Relaxed structures from a DFT study of the reaction SiH3(g) + Cl* → SiH3Cl(g) (abstraction by a radical) at a surface Ge atom next to Ge on Cl-covered Si(001)-2×1

They can include metastable forms and reference structures, such as a clean host or a free molecule. Learned potentials proposed many of the starting structures, and made any amorphous part.

A slab (Cl16Ge2H35Si111, net moment 1 μB), relaxed in r2SCAN+rVV10 with the first 64 atoms held:
164
Lattice="15.3748 0 0 0 15.3748 0 0 0 30" pbc="T T F"
H 1.922 0.789 6
H 5.766 0.789 6
H 9.609 0.789 6
H 13.453 0.789 6
H 1.922 3.055 6
H 5.766 3.055 6
H 9.609 3.055 6
H 13.453 3.055 6
H 1.922 4.633 6
H 5.766 4.633 6
H 9.609 4.633 6
H 13.453 4.633 6
H 1.922 6.899 6
H 5.766 6.899 6
H 9.609 6.899 6
H 13.453 6.899 6
H 1.922 8.476 6
H 5.766 8.476 6
H 9.609 8.476 6
H 13.453 8.476 6
H 1.922 10.742 6
H 5.766 10.742 6
H 9.609 10.742 6
H 13.453 10.742 6
H 1.922 12.32 6
H 5.766 12.32 6
H 9.609 12.32 6
H 13.453 12.32 6
H 1.922 14.586 6
H 5.766 14.586 6
H 9.609 14.586 6
H 13.453 14.586 6
Si 1.922 1.922 6.968
Si 5.766 1.922 6.968
Si 9.609 1.922 6.968
Si 13.453 1.922 6.968
Si 1.922 5.766 6.968
Si 5.766 5.766 6.968
Si 9.609 5.766 6.968
Si 13.453 5.766 6.968
Si 1.922 9.609 6.968
Si 5.766 9.609 6.968
Si 9.609 9.609 6.968
Si 13.453 9.609 6.968
Si 1.922 13.453 6.968
Si 5.766 13.453 6.968
Si 9.609 13.453 6.968
Si 13.453 13.453 6.968
Si 0 1.922 8.327
Si 3.844 1.922 8.327
Si 7.687 1.922 8.327
Si 11.531 1.922 8.327
Si 0 5.766 8.327
Si 3.844 5.766 8.327
Si 7.687 5.766 8.327
Si 11.531 5.766 8.327
Si 0 9.609 8.327
Si 3.844 9.609 8.327
Si 7.687 9.609 8.327
Si 11.531 9.609 8.327
Si 0 13.453 8.327
Si 3.844 13.453 8.327
Si 7.687 13.453 8.327
Si 11.531 13.453 8.327
Si 3.875 0 9.684
Si 7.657 0 9.684
Si 11.563 0 9.683
Si 15.346 0 9.683
Si 3.873 3.842 9.682
Si 7.657 3.844 9.685
Si 11.56 3.843 9.683
Si 15.345 3.843 9.683
Si 3.877 7.688 9.686
Si 7.66 7.687 9.688
Si 11.558 7.688 9.687
Si 15.344 7.687 9.684
Si 3.873 11.532 9.682
Si 7.656 11.531 9.685
Si 11.56 11.532 9.684
Si 15.346 11.532 9.683
Si 1.923 0 10.964
Si 9.61 0.001 10.962
Si 1.923 3.843 10.964
Si 9.611 3.842 10.965
Si 1.922 7.687 10.964
Si 9.608 7.687 10.976
Si 1.923 11.532 10.964
Si 9.609 11.53 10.967
Si 5.766 0 11.119
Si 13.455 0.001 11.117
Si 5.762 3.841 11.117
Si 13.453 3.84 11.114
Si 5.769 7.688 11.124
Si 13.451 7.687 11.119
Si 5.762 11.533 11.118
Si 13.453 11.536 11.113
Si 1.923 1.922 12.287
Si 9.612 1.921 12.287
Si 1.924 5.765 12.286
Si 9.611 5.763 12.295
Si 1.924 9.61 12.286
Si 9.608 9.61 12.299
Si 1.923 13.453 12.287
Si 9.611 13.455 12.284
Si 5.766 1.921 12.516
Si 13.455 1.921 12.515
Si 5.757 5.761 12.516
Si 13.452 5.76 12.509
Si 5.759 9.614 12.519
Si 13.454 9.616 12.507
Si 5.766 13.453 12.517
Si 13.456 13.455 12.513
Si 0.093 1.922 13.767
Si 3.751 1.922 13.768
Si 7.782 1.915 13.766
Si 11.442 1.917 13.767
Si 7.771 5.721 13.759
Si 0.09 5.761 13.758
Si 3.746 5.769 13.776
Si 11.449 5.751 13.769
Si 0.09 9.614 13.759
Si 3.746 9.606 13.775
Si 7.77 9.649 13.77
Si 11.451 9.626 13.767
Si 0.094 13.453 13.768
Si 3.752 13.453 13.768
Si 7.783 13.459 13.766
Si 11.442 13.463 13.762
Si 0.713 0 14.981
Si 3.132 0 14.981
Si 8.402 0 14.98
Si 10.82 0.002 14.98
Si 0.711 3.844 14.98
Si 3.13 3.843 14.983
Si 8.407 3.823 14.988
Si 10.826 3.835 14.979
Si 0.689 7.687 14.968
Si 3.11 7.687 14.992
Ge 8.38 7.681 14.995
Si 0.713 11.531 14.98
Si 3.131 11.532 14.982
Si 10.833 11.544 14.971
Si 8.412 11.552 14.989
Ge 10.889 7.69 15.069
Cl 0.009 0 16.916
Cl 3.834 0 16.917
Cl 7.697 -0.001 16.915
Cl 11.523 0 16.916
Cl 0.007 3.848 16.915
Cl 3.834 3.843 16.918
Cl 7.71 3.826 16.923
Cl 11.531 3.869 16.915
Cl 3.766 7.689 16.941
Cl 15.3 7.686 16.882
Cl 0.017 11.526 16.919
Cl 3.836 11.534 16.916
Cl 11.58 11.531 16.897
Cl 7.707 11.551 16.925
Cl 7.505 7.639 16.985
H 9.657 9.469 18.231
Cl 11.707 7.432 18.292
Si 10.416 8.73 19.255
H 9.52 7.924 20.108
H 11.239 9.648 20.07

A slab (Cl16Ge2H35Si111, net moment 1 μB), relaxed in r2SCAN+rVV10 with the first 64 atoms held:
164
Lattice="15.3748 0 0 0 15.3748 0 0 0 30" pbc="T T F"
H 1.922 0.789 6
H 5.766 0.789 6
H 9.609 0.789 6
H 13.453 0.789 6
H 1.922 3.055 6
H 5.766 3.055 6
H 9.609 3.055 6
H 13.453 3.055 6
H 1.922 4.633 6
H 5.766 4.633 6
H 9.609 4.633 6
H 13.453 4.633 6
H 1.922 6.899 6
H 5.766 6.899 6
H 9.609 6.899 6
H 13.453 6.899 6
H 1.922 8.476 6
H 5.766 8.476 6
H 9.609 8.476 6
H 13.453 8.476 6
H 1.922 10.742 6
H 5.766 10.742 6
H 9.609 10.742 6
H 13.453 10.742 6
H 1.922 12.32 6
H 5.766 12.32 6
H 9.609 12.32 6
H 13.453 12.32 6
H 1.922 14.586 6
H 5.766 14.586 6
H 9.609 14.586 6
H 13.453 14.586 6
Si 1.922 1.922 6.968
Si 5.766 1.922 6.968
Si 9.609 1.922 6.968
Si 13.453 1.922 6.968
Si 1.922 5.766 6.968
Si 5.766 5.766 6.968
Si 9.609 5.766 6.968
Si 13.453 5.766 6.968
Si 1.922 9.609 6.968
Si 5.766 9.609 6.968
Si 9.609 9.609 6.968
Si 13.453 9.609 6.968
Si 1.922 13.453 6.968
Si 5.766 13.453 6.968
Si 9.609 13.453 6.968
Si 13.453 13.453 6.968
Si 0 1.922 8.327
Si 3.844 1.922 8.327
Si 7.687 1.922 8.327
Si 11.531 1.922 8.327
Si 0 5.766 8.327
Si 3.844 5.766 8.327
Si 7.687 5.766 8.327
Si 11.531 5.766 8.327
Si 0 9.609 8.327
Si 3.844 9.609 8.327
Si 7.687 9.609 8.327
Si 11.531 9.609 8.327
Si 0 13.453 8.327
Si 3.844 13.453 8.327
Si 7.687 13.453 8.327
Si 11.531 13.453 8.327
Si 3.875 -0.001 9.685
Si 7.657 0.001 9.682
Si 11.565 0.001 9.682
Si 15.345 0 9.683
Si 3.871 3.842 9.682
Si 7.656 3.843 9.683
Si 11.561 3.843 9.684
Si 15.345 3.843 9.682
Si 3.876 7.688 9.687
Si 7.662 7.687 9.687
Si 11.561 7.687 9.687
Si 15.343 7.687 9.686
Si 3.871 11.532 9.682
Si 7.658 11.531 9.684
Si 11.557 11.531 9.686
Si 15.343 11.532 9.683
Si 1.921 0 10.964
Si 9.612 0.004 10.957
Si 1.921 3.844 10.964
Si 9.608 3.842 10.965
Si 1.922 7.688 10.965
Si 9.612 7.685 10.975
Si 1.92 11.531 10.964
Si 9.606 11.531 10.971
Si 5.768 -0.001 11.119
Si 13.455 -0.001 11.119
Si 5.762 3.839 11.113
Si 13.454 3.84 11.115
Si 5.771 7.688 11.122
Si 13.451 7.689 11.124
Si 5.762 11.535 11.113
Si 13.453 11.535 11.117
Si 1.921 1.922 12.287
Si 9.607 1.919 12.285
Si 1.921 5.765 12.287
Si 9.609 5.758 12.293
Si 1.919 9.61 12.287
Si 9.605 9.611 12.3
Si 1.919 13.453 12.286
Si 9.604 13.459 12.282
Si 5.764 1.92 12.515
Si 13.453 1.92 12.516
Si 5.757 5.757 12.51
Si 13.457 5.759 12.513
Si 5.761 9.618 12.511
Si 13.456 9.617 12.517
Si 5.768 13.452 12.515
Si 13.452 13.454 12.519
Si 0.092 1.921 13.768
Si 3.75 1.922 13.768
Si 7.778 1.911 13.767
Si 11.437 1.914 13.765
Si 7.766 5.717 13.76
Si 11.447 5.723 13.764
Si 0.093 5.764 13.768
Si 3.749 5.765 13.77
Si 0.094 9.613 13.773
Si 3.75 9.609 13.764
Si 7.766 9.664 13.768
Si 11.445 9.653 13.769
Si 7.781 13.449 13.768
Si 0.093 13.451 13.772
Si 3.752 13.455 13.761
Si 11.432 13.464 13.759
Si 0.712 0 14.982
Si 3.132 -0.001 14.98
Si 10.813 0.001 14.98
Si 0.712 3.843 14.983
Si 3.131 3.843 14.982
Si 8.399 3.819 14.99
Si 10.818 3.821 14.99
Si 0.71 7.687 14.98
Si 3.129 7.689 14.981
Ge 8.343 7.688 14.989
Ge 10.851 7.687 15.001
Si 0.724 11.532 14.99
Si 3.144 11.533 14.976
Si 8.411 11.551 14.978
Si 10.809 11.56 14.987
Si 8.394 15.367 14.979
Cl 0.01 0.001 16.917
Cl 3.835 -0.001 16.915
Cl 11.517 0.005 16.915
Cl 0.008 3.843 16.917
Cl 3.836 3.844 16.916
Cl 7.693 3.827 16.922
Cl 11.524 3.83 16.921
Cl 0.019 7.685 16.917
Cl 3.806 7.692 16.922
Cl 0.044 11.531 16.933
Cl 3.891 11.536 16.895
Cl 11.619 11.585 16.886
Cl 7.69 15.34 16.914
Cl 7.554 7.688 17.008
Cl 11.609 7.677 17.027
Cl 7.452 11.652 18.154
H 9.593 9.71 18.3
Si 8.703 10.412 19.24
H 7.853 9.464 19.987
H 9.475 11.267 20.163

A slab (Cl15Ge2H32Si110, net moment 1 μB), relaxed in r2SCAN+rVV10 with the first 64 atoms held:
159
Lattice="15.3748 0 0 0 15.3748 0 0 0 30" pbc="T T F"
H 1.922 0.789 6
H 5.766 0.789 6
H 9.609 0.789 6
H 13.453 0.789 6
H 1.922 3.055 6
H 5.766 3.055 6
H 9.609 3.055 6
H 13.453 3.055 6
H 1.922 4.633 6
H 5.766 4.633 6
H 9.609 4.633 6
H 13.453 4.633 6
H 1.922 6.899 6
H 5.766 6.899 6
H 9.609 6.899 6
H 13.453 6.899 6
H 1.922 8.476 6
H 5.766 8.476 6
H 9.609 8.476 6
H 13.453 8.476 6
H 1.922 10.742 6
H 5.766 10.742 6
H 9.609 10.742 6
H 13.453 10.742 6
H 1.922 12.32 6
H 5.766 12.32 6
H 9.609 12.32 6
H 13.453 12.32 6
H 1.922 14.586 6
H 5.766 14.586 6
H 9.609 14.586 6
H 13.453 14.586 6
Si 1.922 1.922 6.968
Si 5.766 1.922 6.968
Si 9.609 1.922 6.968
Si 13.453 1.922 6.968
Si 1.922 5.766 6.968
Si 5.766 5.766 6.968
Si 9.609 5.766 6.968
Si 13.453 5.766 6.968
Si 1.922 9.609 6.968
Si 5.766 9.609 6.968
Si 9.609 9.609 6.968
Si 13.453 9.609 6.968
Si 1.922 13.453 6.968
Si 5.766 13.453 6.968
Si 9.609 13.453 6.968
Si 13.453 13.453 6.968
Si 0 1.922 8.327
Si 3.844 1.922 8.327
Si 7.687 1.922 8.327
Si 11.531 1.922 8.327
Si 0 5.766 8.327
Si 3.844 5.766 8.327
Si 7.687 5.766 8.327
Si 11.531 5.766 8.327
Si 0 9.609 8.327
Si 3.844 9.609 8.327
Si 7.687 9.609 8.327
Si 11.531 9.609 8.327
Si 0 13.453 8.327
Si 3.844 13.453 8.327
Si 7.687 13.453 8.327
Si 11.531 13.453 8.327
Si 3.874 0 9.684
Si 7.656 0 9.684
Si 11.561 0 9.684
Si 15.344 0 9.684
Si 3.873 3.843 9.682
Si 7.659 3.843 9.683
Si 11.562 3.844 9.685
Si 15.345 3.843 9.682
Si 3.875 7.687 9.684
Si 7.66 7.687 9.687
Si 11.559 7.687 9.687
Si 15.342 7.687 9.686
Si 3.873 11.532 9.683
Si 7.659 11.532 9.683
Si 11.562 11.531 9.685
Si 15.345 11.532 9.682
Si 1.921 0 10.963
Si 9.607 0 10.964
Si 1.921 3.843 10.963
Si 9.609 3.844 10.967
Si 1.921 7.687 10.963
Si 9.61 7.687 10.975
Si 1.921 11.532 10.963
Si 9.609 11.531 10.967
Si 5.764 0 11.118
Si 13.453 0 11.118
Si 5.765 3.839 11.113
Si 13.456 3.841 11.117
Si 5.767 7.687 11.119
Si 13.45 7.687 11.123
Si 5.765 11.536 11.113
Si 13.456 11.533 11.117
Si 1.921 1.922 12.286
Si 9.606 1.921 12.288
Si 1.92 5.765 12.285
Si 9.61 5.765 12.298
Si 1.92 9.61 12.285
Si 9.61 9.609 12.298
Si 1.921 13.453 12.286
Si 9.606 13.454 12.288
Si 5.764 1.92 12.515
Si 13.453 1.921 12.516
Si 5.764 5.759 12.507
Si 13.46 5.76 12.516
Si 5.764 9.616 12.508
Si 13.46 9.614 12.516
Si 5.764 13.454 12.515
Si 13.453 13.454 12.516
Si 0.092 1.921 13.767
Si 3.75 1.921 13.766
Si 7.777 1.916 13.77
Si 11.437 1.915 13.766
Si 7.768 5.747 13.766
Si 11.449 5.725 13.765
Si 0.097 5.767 13.773
Si 3.753 5.761 13.759
Si 0.097 9.607 13.773
Si 3.753 9.614 13.758
Si 7.768 9.628 13.766
Si 11.449 9.65 13.765
Si 0.092 13.453 13.768
Si 3.75 13.453 13.767
Si 7.777 13.459 13.77
Si 11.437 13.46 13.765
Si 0.712 0 14.981
Si 3.131 0 14.98
Si 8.4 0 14.983
Si 10.818 0 14.981
Si 0.712 3.842 14.982
Si 3.131 3.843 14.979
Si 8.394 3.835 14.98
Si 10.814 3.823 14.989
Si 0.73 7.687 14.989
Si 3.15 7.688 14.967
Ge 10.842 7.687 15.001
Si 0.712 11.532 14.982
Si 3.131 11.531 14.979
Si 8.395 11.54 14.979
Si 10.815 11.552 14.989
Ge 8.334 7.688 15.055
Cl 0.009 0 16.916
Cl 3.836 0.001 16.914
Cl 7.698 -0.001 16.919
Cl 11.526 0 16.913
Cl 0.008 3.841 16.916
Cl 3.835 3.845 16.914
Cl 11.513 3.83 16.923
Cl 7.691 3.878 16.917
Cl 0.064 7.687 16.934
Cl 3.902 7.688 16.887
Cl 0.009 11.532 16.916
Cl 3.834 11.53 16.914
Cl 7.692 11.495 16.916
Cl 11.515 11.546 16.922
Cl 11.676 7.689 17.001
